Relaxed point defects in Si3Ni (R-3m)

Each is one defect in a periodic cell, named by the atoms that it adds and removes. Nearby atoms may have rearranged, and its site needn't be the most stable one. Unless it was free, the lattice is the bulk crystal's, which may come from another functional.

One Ni vacancy (Ni13Si42), relaxed in r2SCAN:
55
Lattice="9.5838 3.3199 0 -1.9168 -9.9598 0 -1.9168 -1.1066 -9.9059" pbc="T T T"
Si 5.746 1.111 -9.127
Si -0.008 -8.834 -8.988
Si -1.928 -5.54 -8.993
Si 1.896 -5.525 -8.992
Si 5.762 -5.529 -8.996
Si 0.012 -2.196 -8.998
Si 3.837 -2.226 -8.99
Ni 3.83 -6.661 -8.64
Ni -1.942 -3.301 -8.642
Ni 3.854 0.016 -8.638
Ni -1.908 -9.952 -8.504
Ni -0.011 -6.628 -8.5
Ni 1.915 -3.316 -8.505
Ni 5.747 -3.325 -8.503
Si 1.931 -7.751 -7.721
Si -1.92 -7.744 -7.689
Si 3.83 -4.461 -7.719
Si -0.033 -4.401 -7.721
Si 1.949 -1.089 -7.719
Si 5.747 -1.087 -7.721
Si 7.652 2.207 -7.734
Si 1.915 -7.75 -5.367
Si -0.01 -4.42 -5.366
Si 3.836 -4.436 -5.364
Si 1.928 -1.108 -5.363
Si 5.741 -1.103 -5.365
Si 7.663 2.212 -5.385
Si -1.921 -7.743 -5.343
Si -1.922 -9.969 -4.59
Si 0.001 -6.635 -4.572
Si 3.837 -6.649 -4.583
Si 1.917 -3.326 -4.572
Si 5.745 -3.314 -4.561
Si 3.831 0.004 -4.555
Si 7.658 0.009 -4.583
Si -1.91 -9.964 -2.243
Si 0 -6.642 -2.219
Si 3.824 -6.638 -2.238
Si 1.911 -3.33 -2.212
Si 5.753 -3.324 -2.205
Si 3.83 0.004 -2.202
Si 7.662 -0.01 -2.238
Ni 1.928 -7.74 -1.384
Ni -0.017 -4.426 -1.389
Ni 3.855 -4.439 -1.389
Ni 7.667 -4.449 -1.391
Ni 1.899 -1.13 -1.393
Ni 5.742 -1.088 -1.386
Si 5.755 -5.699 -1.038
Si -0.137 -2.146 -1.039
Si 5.885 1.187 -1.035
Si 0.015 -8.867 -0.915
Si 1.914 -5.518 -0.911
Si 3.831 -2.219 -0.91
Si 7.65 -2.23 -0.914

One Si vacancy (Ni14Si41), relaxed in r2SCAN:
55
Lattice="9.5838 3.3199 0 -1.9168 -9.9598 0 -1.9168 -1.1066 -9.9059" pbc="T T T"
Si 1.866 -5.531 -8.968
Si 5.713 -5.524 -8.951
Si -0.051 -2.207 -8.972
Si -1.937 -5.598 -8.943
Si 0.093 -8.961 -8.817
Si 3.809 -2.086 -8.838
Ni 5.543 0.983 -8.826
Ni 3.792 -6.58 -8.571
Ni -1.88 -3.405 -8.559
Ni -1.977 -9.963 -8.508
Ni -0.004 -6.709 -8.496
Ni 1.885 -3.302 -8.54
Ni 5.695 -3.298 -8.487
Si 7.467 2.097 -7.78
Si -1.955 -7.76 -7.68
Si 2.003 -7.84 -7.745
Si -0.021 -4.454 -7.696
Si 3.789 -4.428 -7.708
Si 1.86 -1.124 -7.663
Si 5.719 -0.99 -7.74
Si 1.895 -7.759 -5.382
Si 5.719 -1.106 -5.378
Si 7.641 2.201 -5.403
Si -1.94 -7.732 -5.32
Si -0.019 -4.438 -5.33
Si 3.817 -4.438 -5.34
Si 1.911 -1.097 -5.313
Si -1.949 -9.962 -4.578
Si 3.808 -6.659 -4.561
Si 1.903 -3.325 -4.554
Si 7.635 -0.007 -4.56
Si 0.003 -6.654 -4.535
Si 5.723 -3.298 -4.54
Si 3.83 0.01 -4.52
Si -1.931 -9.949 -2.219
Si 0.045 -6.651 -2.164
Si 3.828 -6.666 -2.193
Si 1.897 -3.303 -2.197
Si 5.758 -3.276 -2.172
Si 7.641 0.023 -2.191
Si 3.884 0.049 -2.147
Ni 0.011 -4.423 -1.353
Ni 3.841 -4.404 -1.38
Ni 7.675 -4.404 -1.362
Ni 1.909 -1.088 -1.388
Ni 7.672 2.228 -1.447
Ni 1.971 -7.76 -1.202
Ni 5.756 -1.032 -1.224
Si -0.001 -8.851 -0.915
Si 5.75 -5.555 -0.937
Si 1.944 -5.513 -0.912
Si -0.037 -2.183 -0.921
Si 3.826 -2.188 -0.946
Si 7.679 -2.187 -0.902
Si 5.878 1.19 -0.581
